Relaxed structures from a DFT study of interstitial O at the Σ3 (112)[1-10] symmetric tilt grain boundary in CsCl-type NiAl

They can include metastable forms and reference structures, such as a clean host or a free molecule. Learned potentials proposed many of the starting structures, and made any amorphous part.

A periodic cell (Al88Ni88O), relaxed in r2SCAN with the first 24 atoms held:
177
Lattice="8.0999 4.9602 0 -8.0999 4.9602 0 0 0 25.9508" pbc="T T T"
Al -1.013 0.835 0
Ni -5.063 3.319 0
Ni -1.013 3.319 0
Ni 3.037 3.319 0
Al -5.063 5.794 0
Al -1.012 5.795 0
Al 3.037 5.795 0
Ni -1.012 8.279 0
Al -3.038 2.48 1.306
Al 1.012 2.48 1.306
Ni -7.088 4.926 1.26
Ni -3.038 4.926 1.26
Ni 1.012 4.926 1.26
Ni 5.063 4.926 1.26
Al -3.037 7.44 1.306
Al 1.012 7.44 1.306
Al -3.038 2.48 24.645
Al 1.012 2.48 24.645
Al -3.037 7.44 24.645
Al 1.012 7.44 24.645
Ni -7.088 4.926 24.691
Ni -3.038 4.926 24.691
Ni 1.012 4.926 24.691
Ni 5.063 4.926 24.691
Ni -5.061 6.609 2.342
Ni -1.008 6.615 2.345
Ni 3.039 6.609 2.349
Ni -1.012 1.653 2.352
Al -5.059 4.139 2.368
Al -1.009 4.145 2.377
Al 3.04 4.144 2.378
Al -1.009 9.106 2.376
Al 1.017 0.843 3.547
Al -3.027 5.801 3.542
Ni -3.033 3.338 3.571
Ni 1.014 3.338 3.576
Ni 5.074 3.339 3.573
Al 1.02 5.802 3.556
Al 5.066 5.803 3.555
Ni 1.025 8.299 3.565
Al -1.009 2.514 4.717
Al 3.046 2.507 4.695
Ni -5.049 4.987 4.69
Ni -1.007 5 4.72
Ni 3.046 4.983 4.733
Ni 7.1 5.003 4.719
Al -0.994 7.474 4.705
Al 3.046 7.463 4.71
Ni -3.019 6.666 5.84
Ni 1.021 1.708 5.861
Al -3.027 4.174 5.884
Al 1.015 4.177 5.893
Al 5.087 4.183 5.889
Ni 1.025 6.659 5.881
Ni 5.069 6.666 5.879
Al 1.033 9.135 5.872
Ni 3.059 3.346 7.026
Al -5.038 5.82 6.992
Al -1 5.835 7.042
Al -0.994 0.879 7.053
Ni -5.048 3.331 7.063
Ni -1.013 3.351 7.083
Al 3.05 5.825 7.051
Ni -0.972 8.315 7.052
Al -3.036 2.53 8.238
Al 1.036 2.538 8.222
Ni -7.036 5.011 8.171
Ni -3.025 5.009 8.193
Ni 1.015 5.019 8.211
Ni 5.085 5.018 8.217
Al -2.99 7.5 8.182
Al 1.032 7.494 8.234
Ni -4.958 6.655 9.227
Ni -1.019 1.724 9.405
Al -5.045 4.175 9.383
Al -1.026 4.2 9.394
Al 3.053 4.18 9.366
Ni 3.044 6.638 9.387
Ni -0.993 6.659 9.38
Al -0.987 9.147 9.367
Al 0.934 0.799 10.438
Ni 5.146 3.366 10.53
Ni 0.966 3.491 10.524
Ni -3.044 3.357 10.618
Al -3.007 5.824 10.557
Al 5.061 5.822 10.586
Al 1.007 5.855 10.574
Ni 1.017 8.32 10.632
Al 3.248 2.667 11.634
O 1.918 1.537 11.695
Al -1.038 2.524 11.696
Ni -4.95 4.904 11.724
Ni -1.007 5.021 11.724
Ni 3.001 5.031 11.712
Ni 7.091 5.014 11.706
Al -1.009 7.469 11.673
Al 3.036 7.463 11.673
Al -3.05 4.12 13.005
Al 0.968 4.128 12.994
Al 5.091 4.138 12.985
Ni -3.048 6.592 12.994
Ni 0.99 6.59 12.986
Ni 5.025 6.591 12.985
Al 0.979 9.043 13.016
Ni 0.777 1.59 13.261
Ni 3.02 4.934 14.221
Al 3.025 2.435 14.328
Al -1.103 2.484 14.34
Ni -5.101 4.944 14.298
Ni -1.051 4.99 14.259
Ni 7.065 4.98 14.268
Al -1.028 7.423 14.296
Al 3.008 7.401 14.293
Ni 0.976 3.296 15.342
Ni 5.063 3.314 15.343
Ni -3.092 3.301 15.369
Al -3.065 5.775 15.384
Al 0.994 5.76 15.369
Al 5.026 5.766 15.381
Ni 0.993 8.24 15.368
Al 0.985 0.791 15.465
Al 3.019 4.109 16.546
Ni -1.064 1.631 16.61
Al -5.093 4.108 16.583
Al -1.04 4.126 16.562
Ni -5.073 6.571 16.608
Ni -1.029 6.589 16.573
Ni 3.011 6.573 16.576
Al -1.034 9.081 16.567
Al -3.072 2.467 17.732
Al 0.989 2.463 17.725
Ni -3.06 4.943 17.733
Ni 0.998 4.931 17.712
Ni 5.038 4.944 17.732
Al -3.05 7.429 17.718
Al 0.994 7.415 17.727
Ni -7.112 4.931 17.764
Al -1.036 0.81 18.916
Ni -5.086 3.28 18.898
Ni -1.037 3.285 18.88
Ni 3.025 3.281 18.873
Al -5.078 5.768 18.918
Al -1.025 5.77 18.898
Al 3.016 5.766 18.902
Ni -1.026 8.242 18.88
Al 0.999 4.131 20.048
Ni 0.997 1.659 20.086
Al -3.053 4.135 20.058
Al 5.048 4.133 20.055
Ni -3.046 6.622 20.078
Ni 0.999 6.619 20.087
Ni 5.041 6.622 20.086
Al 0.996 9.09 20.07
Al -1.025 2.478 21.239
Al 3.029 2.477 21.236
Ni -5.073 4.96 21.238
Ni -1.022 4.96 21.221
Ni 3.025 4.96 21.225
Ni 7.073 4.962 21.235
Al -1.023 7.437 21.239
Al 3.025 7.436 21.245
Al 1.004 0.823 22.401
Ni -3.046 3.32 22.378
Ni 1.005 3.318 22.373
Ni 5.055 3.32 22.376
Al -3.042 5.783 22.397
Al 1.005 5.78 22.398
Al 5.052 5.782 22.4
Ni 1.003 8.278 22.383
Ni -1.017 1.643 23.603
Al -5.066 4.132 23.576
Al -1.016 4.133 23.572
Al 3.034 4.132 23.572
Ni -5.064 6.601 23.602
Ni -1.014 6.601 23.604
Ni 3.034 6.601 23.607
Al -1.018 9.092 23.576

A periodic cell (Al88Ni88O), relaxed in r2SCAN with the first 24 atoms held:
177
Lattice="8.0999 4.9602 0 -8.0999 4.9602 0 0 0 25.9508" pbc="T T T"
Al -1.013 0.835 0
Ni -5.063 3.319 0
Ni -1.013 3.319 0
Ni 3.037 3.319 0
Al -5.063 5.794 0
Al -1.012 5.795 0
Al 3.037 5.795 0
Ni -1.012 8.279 0
Al -3.038 2.48 1.306
Al 1.012 2.48 1.306
Ni -7.088 4.926 1.26
Ni -3.038 4.926 1.26
Ni 1.012 4.926 1.26
Ni 5.063 4.926 1.26
Al -3.037 7.44 1.306
Al 1.012 7.44 1.306
Al -3.038 2.48 24.645
Al 1.012 2.48 24.645
Al -3.037 7.44 24.645
Al 1.012 7.44 24.645
Ni -7.088 4.926 24.691
Ni -3.038 4.926 24.691
Ni 1.012 4.926 24.691
Ni 5.063 4.926 24.691
Ni -1.014 1.648 2.347
Ni -5.063 6.606 2.345
Ni -1.012 6.608 2.348
Ni 3.036 6.608 2.35
Al -5.062 4.136 2.377
Al -1.014 4.139 2.378
Al 3.038 4.139 2.379
Al -1.012 9.098 2.377
Al 1.012 0.829 3.546
Ni -3.039 3.33 3.577
Ni 1.011 3.328 3.571
Ni 5.066 3.332 3.574
Al -3.037 5.793 3.553
Al 1.012 5.791 3.556
Al 5.062 5.794 3.556
Ni 1.014 8.285 3.573
Al -1.016 2.494 4.714
Al 3.04 2.493 4.705
Ni -5.064 4.978 4.716
Ni -1.017 4.978 4.723
Ni 3.039 4.975 4.726
Ni 7.091 4.978 4.717
Al -1.011 7.452 4.714
Al 3.036 7.452 4.718
Ni 1.014 1.672 5.849
Al 1.009 4.148 5.887
Al -3.041 4.155 5.9
Al 5.068 4.158 5.894
Ni -3.038 6.645 5.866
Ni 1.011 6.628 5.883
Ni 5.063 6.647 5.877
Al 1.013 9.105 5.891
Al -1.008 0.835 7.039
Al -5.061 5.793 7.04
Al -1.021 5.793 7.048
Al 3.044 5.799 7.05
Ni -5.066 3.309 7.08
Ni -1.021 3.31 7.079
Ni 3.043 3.307 7.052
Ni -1.012 8.265 7.075
Al -3.038 2.501 8.248
Al 1.016 2.483 8.181
Ni -7.084 4.96 8.205
Ni -3.047 4.979 8.228
Ni 1.009 4.974 8.199
Ni 5.078 4.983 8.219
Al 1.009 7.45 8.232
Al -3.038 7.461 8.224
Ni -0.983 1.651 9.367
Al -5.075 4.154 9.396
Al -1.021 4.161 9.407
Al 3.063 4.165 9.363
Ni -5.064 6.628 9.359
Ni -1.025 6.624 9.37
Ni 3.028 6.62 9.385
Al -1.011 9.11 9.387
Ni 1.071 3.352 10.427
Al 1.015 0.831 10.552
Ni 5.062 3.336 10.601
Ni -3.081 3.368 10.635
Al -3.061 5.818 10.569
Al 0.99 5.789 10.568
Al 5.05 5.799 10.572
Ni 1.001 8.275 10.595
Al -1.111 2.453 11.581
Al 3.051 2.499 11.645
Ni -5.073 4.996 11.703
Ni 3.025 4.984 11.685
Ni 7.078 4.977 11.683
Ni -1.074 5.086 11.697
Al 3.011 7.441 11.665
Al -1.026 7.467 11.657
Ni 1.276 1.428 12.975
O -0.062 2.858 12.974
Al 5.063 4.145 12.975
Al -3.083 4.151 12.975
Al 1.105 4.225 12.975
Ni -3.032 6.621 12.974
Ni 0.972 6.606 12.974
Ni 4.998 6.595 12.974
Al 0.986 9.032 12.975
Ni -5.074 4.995 14.246
Al 3.051 2.498 14.306
Ni 3.025 4.983 14.263
Ni 7.077 4.976 14.265
Ni -1.074 5.085 14.253
Al 3.011 7.44 14.286
Al -1.026 7.467 14.293
Al -1.11 2.452 14.367
Ni 5.062 3.335 15.348
Ni -3.081 3.366 15.315
Al 1.014 0.83 15.398
Al -3.061 5.817 15.381
Al 0.99 5.788 15.382
Al 5.05 5.798 15.377
Ni 1.001 8.275 15.356
Ni 1.069 3.35 15.522
Al -1.022 4.161 16.544
Ni -0.983 1.651 16.583
Al -5.075 4.153 16.554
Al 3.062 4.164 16.586
Ni -5.064 6.627 16.592
Ni -1.025 6.623 16.58
Ni 3.028 6.619 16.565
Al -1.011 9.11 16.562
Al -3.039 2.501 17.702
Ni -7.084 4.958 17.745
Ni -3.047 4.978 17.723
Ni 5.079 4.983 17.731
Al 1.009 7.449 17.718
Al -3.038 7.461 17.726
Al 1.016 2.483 17.768
Ni 1.009 4.973 17.751
Al -1.008 0.835 18.911
Ni -5.066 3.309 18.87
Ni -1.021 3.31 18.872
Ni 3.043 3.306 18.898
Al -5.062 5.792 18.911
Al -1.021 5.793 18.902
Al 3.044 5.798 18.9
Ni -1.012 8.265 18.876
Ni 1.014 1.671 20.101
Al 1.009 4.147 20.063
Al -3.042 4.154 20.05
Al 5.068 4.157 20.056
Ni -3.039 6.644 20.083
Ni 1.01 6.627 20.067
Ni 5.062 6.646 20.073
Al 1.013 9.105 20.06
Al -1.016 2.494 21.237
Al 3.039 2.492 21.245
Ni -5.064 4.976 21.234
Ni -1.017 4.977 21.227
Ni 3.039 4.975 21.223
Ni 7.091 4.978 21.233
Al -1.011 7.452 21.236
Al 3.036 7.45 21.233
Al 1.012 0.828 22.405
Ni -3.04 3.33 22.373
Ni 1.011 3.327 22.379
Ni 5.065 3.331 22.376
Al -3.037 5.793 22.398
Al 1.013 5.79 22.395
Al 5.062 5.794 22.395
Ni 1.014 8.284 22.378
Ni -1.013 1.648 23.603
Al -5.063 4.136 23.574
Al -1.014 4.138 23.572
Al 3.038 4.139 23.572
Ni -5.062 6.606 23.605
Ni -1.012 6.607 23.602
Ni 3.036 6.608 23.601
Al -1.013 9.098 23.574

A slab (Al88Ni88O), relaxed in r2SCAN with the first 24 atoms held:
177
Lattice="8.0999 4.9602 0 -8.0999 4.9602 0 0 0 37.57" pbc="T T F"
Al -3.037 2.486 18.064
Al 1.013 2.486 18.064
Ni -7.087 4.933 18.107
Ni -3.037 4.933 18.107
Ni 1.013 4.933 18.107
Ni 5.063 4.933 18.107
Al -3.037 7.446 18.064
Al 1.013 7.446 18.064
Al -1.012 0.849 19.371
Ni -5.062 3.335 19.375
Ni -1.012 3.335 19.375
Ni 3.038 3.335 19.375
Al -5.062 5.809 19.371
Al -1.012 5.809 19.371
Al 3.038 5.809 19.371
Ni -1.012 8.295 19.375
Ni -7.087 4.955 20.629
Ni -3.037 4.955 20.629
Ni 1.013 4.955 20.629
Ni 5.063 4.955 20.629
Al -3.037 2.508 20.678
Al 1.013 2.507 20.678
Al -3.037 7.468 20.678
Al 1.013 7.468 20.678
O 1.831 2.803 5.757
Al 1.027 4.212 6.446
Ni 0.785 1.404 6.532
Al -3.027 4.1 6.52
Al 5.084 4.113 6.497
Al 1.005 8.999 6.511
Ni -3.002 6.522 6.648
Ni 5.067 6.532 6.671
Ni 1.023 6.563 6.684
Al 2.971 2.462 7.18
Al -1.01 7.429 7.528
Al 3.054 7.443 7.523
Al -1.047 2.482 7.585
Ni -5.057 4.98 7.602
Ni -0.966 4.957 7.609
Ni 7.082 4.962 7.622
Ni 3.062 4.996 7.674
Al 1.014 0.823 8.792
Ni -3.037 3.281 8.841
Ni 1.026 3.322 8.787
Ni 5.049 3.287 8.77
Al -3.031 5.758 8.823
Ni 1.015 8.248 8.83
Al 1.032 5.777 8.868
Al 5.073 5.765 8.867
Ni -5.07 6.679 9.838
Al -5.067 4.166 9.931
Al 3.044 4.152 9.947
Ni -1.014 6.625 9.94
Al -1.025 9.095 9.941
Ni -0.997 1.675 9.976
Al -1.004 4.14 9.952
Ni 3.046 6.652 9.97
Al 1.031 2.475 11.12
Ni -3.037 4.945 11.136
Ni -7.101 4.951 11.121
Al -3.05 7.432 11.113
Al 1.007 7.439 11.149
Al -3.028 2.474 11.155
Ni 1.019 4.946 11.163
Ni 5.065 4.945 11.171
Al -1.007 0.824 12.304
Ni -5.062 3.315 12.269
Ni -0.993 3.296 12.287
Ni 3.041 3.307 12.282
Al -5.066 5.801 12.257
Al -1.017 5.787 12.293
Al 3.041 5.797 12.306
Ni -1.028 8.256 12.279
Ni 1.023 1.665 13.472
Al -3.035 4.141 13.461
Al 1.019 4.139 13.474
Al 5.062 4.139 13.475
Ni -3.045 6.626 13.467
Ni 1.009 6.624 13.48
Ni 5.069 6.626 13.495
Al 1.01 9.102 13.456
Al -1.005 2.484 14.648
Al 3.04 2.486 14.643
Ni -5.062 4.975 14.611
Ni -1.012 4.965 14.626
Ni 3.039 4.973 14.639
Ni 7.091 4.969 14.637
Al -1.016 7.442 14.644
Al 3.036 7.45 14.642
Al 1.018 0.831 15.803
Ni -3.035 3.327 15.785
Ni 1.017 3.328 15.794
Ni 5.063 3.326 15.792
Al -3.038 5.791 15.801
Al 1.01 5.793 15.808
Al 5.064 5.792 15.812
Ni 1.011 8.289 15.786
Ni -1.01 1.649 17.018
Al -5.062 4.143 16.979
Al -1.012 4.142 16.984
Al 3.038 4.142 16.988
Ni -5.062 6.613 17.019
Ni -1.014 6.611 17.019
Ni 3.037 6.613 17.016
Al -1.011 9.1 16.987
Ni -1.012 1.668 21.723
Ni -5.062 6.629 21.723
Ni -1.012 6.628 21.723
Ni 3.038 6.628 21.723
Al -5.062 4.16 21.757
Al -1.012 4.16 21.757
Al 3.038 4.16 21.757
Al -1.012 9.12 21.757
Al 1.013 0.85 22.933
Al -3.037 5.81 22.933
Al 1.013 5.81 22.933
Al 5.063 5.81 22.933
Ni -3.036 3.346 22.957
Ni 1.014 3.346 22.957
Ni 5.063 3.346 22.957
Ni 1.013 8.307 22.957
Al -1.012 2.503 24.09
Al 3.038 2.503 24.09
Ni -5.061 4.99 24.106
Ni -1.012 4.99 24.106
Ni 3.038 4.99 24.106
Ni 7.088 4.99 24.106
Al -1.012 7.463 24.09
Al 3.038 7.464 24.09
Ni 1.013 1.689 25.272
Al -3.037 4.168 25.287
Al 1.013 4.168 25.287
Al 5.063 4.169 25.287
Ni -3.037 6.649 25.272
Ni 1.013 6.649 25.272
Ni 5.063 6.649 25.272
Al 1.013 9.129 25.287
Al -1.012 0.848 26.434
Ni -5.062 3.314 26.431
Ni -1.012 3.314 26.431
Ni 3.038 3.313 26.431
Al -5.062 5.808 26.434
Al -1.012 5.808 26.434
Al 3.038 5.808 26.434
Ni -1.012 8.274 26.431
Al -3.037 2.521 27.634
Al 1.013 2.521 27.633
Ni -7.087 5.018 27.626
Ni -3.037 5.018 27.626
Ni 1.013 5.018 27.626
Ni 5.063 5.018 27.626
Al -3.037 7.481 27.634
Al 1.013 7.481 27.633
Al -5.062 4.144 28.73
Al -1.012 4.144 28.73
Al 3.038 4.144 28.73
Al -1.012 9.104 28.73
Ni -1.012 1.665 28.763
Ni -5.062 6.625 28.763
Ni -1.012 6.625 28.763
Ni 3.038 6.625 28.763
Ni -3.038 3.359 29.966
Ni 1.012 3.358 29.966
Ni 5.062 3.358 29.966
Ni 1.012 8.319 29.966
Al 1.013 0.857 30.068
Al -3.037 5.817 30.068
Al 1.012 5.817 30.068
Al 5.062 5.817 30.068
Ni -5.063 4.914 30.917
Ni -1.013 4.914 30.917
Ni 3.037 4.914 30.917
Ni 7.087 4.914 30.917
Al -1.013 2.482 31.066
Al 3.037 2.482 31.067
Al -1.013 7.442 31.066
Al 3.037 7.442 31.066

A slab (Al88Ni88O), relaxed in r2SCAN with the first 24 atoms held:
177
Lattice="8.0999 4.9602 0 -8.0999 4.9602 0 0 0 37.57" pbc="T T F"
Al -3.037 2.486 18.064
Al 1.013 2.486 18.064
Ni -7.087 4.933 18.107
Ni -3.037 4.933 18.107
Ni 1.013 4.933 18.107
Ni 5.063 4.933 18.107
Al -3.037 7.446 18.064
Al 1.013 7.446 18.064
Al -1.012 0.849 19.371
Ni -5.062 3.335 19.375
Ni -1.012 3.335 19.375
Ni 3.038 3.335 19.375
Al -5.062 5.809 19.371
Al -1.012 5.809 19.371
Al 3.038 5.809 19.371
Ni -1.012 8.295 19.375
Ni -7.087 4.955 20.629
Ni -3.037 4.955 20.629
Ni 1.013 4.955 20.629
Ni 5.063 4.955 20.629
Al -3.037 2.508 20.678
Al 1.013 2.507 20.678
Al -3.037 7.468 20.678
Al 1.013 7.468 20.678
O 3.036 3.843 6.159
Al -3.036 4.118 6.497
Al 1.172 4.14 6.459
Al 4.9 4.141 6.46
Al 1.009 9.079 6.497
Ni 0.963 1.55 6.686
Ni -2.989 6.51 6.687
Ni 0.99 6.579 6.678
Ni 5.084 6.58 6.677
Al -1.003 2.505 7.514
Al 3.037 2.454 7.486
Al -1.024 7.464 7.514
Al 3.037 7.52 7.492
Ni -5.064 5 7.61
Ni -0.964 4.983 7.569
Ni 7.037 4.982 7.568
Ni 3.036 5.163 7.738
Ni -3.017 3.315 8.814
Ni 1.004 3.284 8.771
Ni 5.069 3.284 8.77
Ni 0.99 8.275 8.814
Al 0.996 0.811 8.851
Al -3.022 5.771 8.852
Al 0.992 5.787 8.859
Al 5.081 5.787 8.858
Al -5.063 4.155 9.936
Al -1.005 4.155 9.938
Ni 3.038 6.636 9.921
Ni -5.063 6.662 9.936
Al -1.02 9.115 9.937
Ni -1.018 1.692 9.957
Al 3.037 4.145 9.95
Ni -1.008 6.653 9.957
Al -3.041 2.486 11.141
Al 1.012 2.486 11.131
Ni -7.093 4.956 11.145
Ni -3.032 4.956 11.145
Ni 1 4.953 11.15
Ni 5.076 4.954 11.149
Al -3.037 7.447 11.131
Al 1.016 7.446 11.141
Al -1.011 0.842 12.299
Ni -5.062 3.31 12.275
Ni -1.01 3.316 12.29
Ni 3.038 3.312 12.278
Al -5.062 5.798 12.288
Al -1.013 5.802 12.299
Al 3.038 5.799 12.288
Ni -1.015 8.276 12.29
Ni 1.014 1.672 13.479
Al -3.039 4.149 13.467
Al 1.016 4.149 13.468
Al 5.06 4.149 13.468
Ni -3.039 6.632 13.479
Ni 1.013 6.638 13.486
Ni 5.062 6.638 13.486
Al 1.015 9.11 13.467
Al -1.012 2.492 14.647
Al 3.038 2.494 14.643
Ni -5.062 4.983 14.636
Ni -1.01 4.977 14.633
Ni 3.038 4.976 14.63
Ni 7.087 4.977 14.631
Al -1.012 7.453 14.647
Al 3.038 7.454 14.643
Al 1.012 0.836 15.807
Ni -3.038 3.333 15.79
Ni 1.013 3.331 15.789
Ni 5.064 3.331 15.789
Al -3.037 5.796 15.807
Al 1.014 5.796 15.808
Al 5.062 5.796 15.808
Ni 1.015 8.293 15.79
Ni -1.012 1.653 17.016
Al -5.062 4.144 16.987
Al -1.012 4.143 16.987
Al 3.038 4.144 16.985
Ni -5.062 6.614 17.017
Ni -1.013 6.612 17.016
Ni 3.038 6.614 17.018
Al -1.012 9.104 16.986
Ni -1.012 1.668 21.723
Ni -5.061 6.629 21.723
Ni -1.012 6.629 21.723
Ni 3.038 6.629 21.723
Al -5.062 4.16 21.757
Al -1.012 4.16 21.757
Al 3.038 4.16 21.757
Al -1.012 9.12 21.757
Al 1.014 0.85 22.933
Al -3.037 5.81 22.933
Al 1.014 5.81 22.933
Al 5.064 5.81 22.933
Ni -3.036 3.346 22.957
Ni 1.014 3.347 22.956
Ni 5.063 3.347 22.957
Ni 1.014 8.307 22.957
Al -1.011 2.503 24.09
Al 3.039 2.503 24.09
Ni -5.061 4.99 24.106
Ni -1.011 4.99 24.105
Ni 3.039 4.989 24.106
Ni 7.089 4.99 24.105
Al -1.011 7.463 24.09
Al 3.039 7.463 24.09
Ni 1.014 1.688 25.271
Al -3.036 4.168 25.286
Al 1.014 4.168 25.286
Al 5.064 4.168 25.286
Ni -3.036 6.649 25.272
Ni 1.014 6.649 25.271
Ni 5.064 6.649 25.271
Al 1.014 9.128 25.286
Al -1.011 0.848 26.433
Ni -5.061 3.313 26.431
Ni -1.011 3.313 26.431
Ni 3.039 3.313 26.431
Al -5.061 5.808 26.434
Al -1.011 5.808 26.433
Al 3.039 5.808 26.433
Ni -1.011 8.274 26.431
Al -3.036 2.521 27.633
Al 1.014 2.521 27.633
Ni -7.086 5.018 27.626
Ni -3.036 5.018 27.626
Ni 1.014 5.018 27.626
Ni 5.064 5.018 27.626
Al -3.036 7.481 27.633
Al 1.014 7.481 27.633
Al -5.062 4.144 28.73
Al -1.012 4.144 28.73
Al 3.038 4.144 28.73
Al -1.012 9.104 28.73
Ni -1.011 1.665 28.763
Ni -5.061 6.625 28.763
Ni -1.011 6.625 28.763
Ni 3.039 6.625 28.763
Ni -3.037 3.358 29.966
Ni 1.013 3.358 29.966
Ni 5.063 3.358 29.966
Ni 1.013 8.318 29.966
Al 1.014 0.857 30.068
Al -3.036 5.817 30.068
Al 1.014 5.817 30.067
Al 5.064 5.817 30.067
Ni -5.061 4.913 30.918
Ni -1.011 4.913 30.917
Ni 3.039 4.913 30.917
Ni 7.088 4.913 30.917
Al -1.012 2.482 31.066
Al 3.038 2.482 31.066
Al -1.012 7.442 31.066
Al 3.038 7.442 31.066

A slab (Al88Ni88O), relaxed in r2SCAN with the first 24 atoms held:
177
Lattice="8.0999 4.9602 0 -8.0999 4.9602 0 0 0 37.57" pbc="T T F"
Al -3.037 2.486 18.064
Al 1.013 2.486 18.064
Ni -7.087 4.933 18.107
Ni -3.037 4.933 18.107
Ni 1.013 4.933 18.107
Ni 5.063 4.933 18.107
Al -3.037 7.446 18.064
Al 1.013 7.446 18.064
Al -1.012 0.849 19.371
Ni -5.062 3.335 19.375
Ni -1.012 3.335 19.375
Ni 3.038 3.335 19.375
Al -5.062 5.809 19.371
Al -1.012 5.809 19.371
Al 3.038 5.809 19.371
Ni -1.012 8.295 19.375
Ni -7.087 4.955 20.629
Ni -3.037 4.955 20.629
Ni 1.013 4.955 20.629
Ni 5.063 4.955 20.629
Al -3.037 2.508 20.678
Al 1.013 2.507 20.678
Al -3.037 7.468 20.678
Al 1.013 7.468 20.678
O -7.095 5.345 5.292
Al 1.017 8.964 6.354
Al -3.038 4.11 6.522
Al 1.013 4.13 6.495
Al 5.064 4.109 6.522
Ni 1.012 1.659 6.556
Ni -3.045 6.537 6.672
Ni 1.014 6.528 6.655
Ni 5.072 6.537 6.672
Al -1.022 2.496 7.527
Al 3.049 2.494 7.527
Al -1.025 7.451 7.503
Al 3.054 7.45 7.502
Ni -1.003 4.995 7.61
Ni 3.029 4.994 7.609
Ni -5.041 4.983 7.676
Ni 7.069 4.985 7.675
Ni 1.015 8.301 8.708
Al 1.014 0.828 8.804
Ni -3.022 3.276 8.84
Ni 1.014 3.275 8.75
Ni 5.05 3.276 8.84
Al 1.014 5.78 8.848
Al -3.031 5.761 8.852
Al 5.059 5.761 8.851
Al -5.067 4.143 9.947
Al -1.002 4.145 9.938
Al 3.03 4.144 9.938
Ni -1.005 6.649 9.936
Ni 3.033 6.649 9.936
Al -1.005 9.103 9.946
Ni -1.006 1.673 9.951
Ni -5.066 6.633 9.952
Al -3.036 2.464 11.147
Al 1.014 2.485 11.129
Ni -7.086 4.968 11.133
Ni 1.014 4.952 11.136
Al -3.036 7.425 11.147
Al 1.014 7.45 11.115
Ni -3.035 4.934 11.152
Ni 5.065 4.934 11.151
Al -1.009 0.832 12.296
Ni -5.066 3.304 12.28
Ni -1.011 3.307 12.28
Ni 3.04 3.307 12.28
Al -5.062 5.792 12.296
Al -1.006 5.794 12.289
Al 3.036 5.793 12.289
Ni -1.004 8.265 12.279
Ni 1.014 1.677 13.484
Al -3.037 4.138 13.469
Al 1.014 4.149 13.461
Al 5.065 4.138 13.469
Ni -3.036 6.621 13.485
Ni 1.014 6.64 13.48
Ni 5.064 6.621 13.484
Al 1.014 9.11 13.46
Al -1.011 2.488 14.644
Al 3.039 2.487 14.644
Ni -5.061 4.971 14.629
Ni -1.011 4.973 14.63
Ni 3.039 4.973 14.63
Ni 7.089 4.971 14.629
Al -1.01 7.448 14.644
Al 3.039 7.447 14.644
Al 1.014 0.834 15.806
Ni -3.036 3.326 15.791
Ni 1.014 3.331 15.787
Ni 5.064 3.326 15.791
Al -3.037 5.79 15.808
Al 1.014 5.794 15.805
Al 5.064 5.79 15.808
Ni 1.014 8.291 15.787
Ni -1.012 1.652 17.017
Al -5.062 4.142 16.986
Al -1.011 4.142 16.985
Al 3.038 4.142 16.985
Ni -5.062 6.612 17.017
Ni -1.012 6.611 17.017
Ni 3.038 6.611 17.017
Al -1.011 9.102 16.985
Ni -1.012 1.669 21.723
Ni -5.062 6.629 21.723
Ni -1.012 6.629 21.723
Ni 3.038 6.629 21.723
Al -5.062 4.16 21.758
Al -1.012 4.16 21.757
Al 3.038 4.16 21.757
Al -1.012 9.12 21.758
Al 1.014 0.85 22.933
Al -3.036 5.81 22.933
Al 1.013 5.81 22.933
Al 5.063 5.81 22.933
Ni -3.036 3.347 22.957
Ni 1.014 3.347 22.957
Ni 5.064 3.347 22.957
Ni 1.014 8.307 22.957
Al -1.011 2.504 24.09
Al 3.038 2.504 24.09
Ni -5.061 4.99 24.106
Ni -1.011 4.99 24.106
Ni 3.039 4.99 24.106
Ni 7.089 4.99 24.106
Al -1.011 7.464 24.09
Al 3.039 7.464 24.09
Ni 1.014 1.69 25.272
Al -3.036 4.169 25.287
Al 1.014 4.169 25.287
Al 5.064 4.169 25.287
Ni -3.036 6.65 25.272
Ni 1.013 6.65 25.272
Ni 5.064 6.65 25.272
Al 1.014 9.13 25.287
Al -1.012 0.85 26.434
Ni -5.061 3.315 26.431
Ni -1.012 3.315 26.431
Ni 3.039 3.315 26.431
Al -5.062 5.81 26.434
Al -1.012 5.81 26.434
Al 3.038 5.81 26.434
Ni -1.011 8.275 26.431
Al -3.037 2.523 27.634
Al 1.013 2.522 27.634
Ni -7.086 5.02 27.626
Ni -3.036 5.02 27.626
Ni 1.014 5.02 27.626
Ni 5.064 5.02 27.626
Al -3.037 7.483 27.634
Al 1.013 7.483 27.634
Al -5.062 4.146 28.73
Al -1.012 4.146 28.73
Al 3.038 4.146 28.73
Al -1.012 9.106 28.73
Ni -1.012 1.667 28.763
Ni -5.062 6.627 28.763
Ni -1.012 6.627 28.764
Ni 3.038 6.627 28.763
Ni -3.038 3.36 29.967
Ni 1.012 3.36 29.966
Ni 5.062 3.36 29.967
Ni 1.012 8.321 29.967
Al 1.013 0.859 30.068
Al -3.037 5.819 30.068
Al 1.013 5.819 30.068
Al 5.063 5.819 30.068
Ni -5.062 4.916 30.917
Ni -1.012 4.916 30.917
Ni 3.038 4.916 30.917
Ni 7.088 4.916 30.917
Al -1.013 2.484 31.067
Al 3.037 2.484 31.067
Al -1.013 7.444 31.067
Al 3.037 7.444 31.067
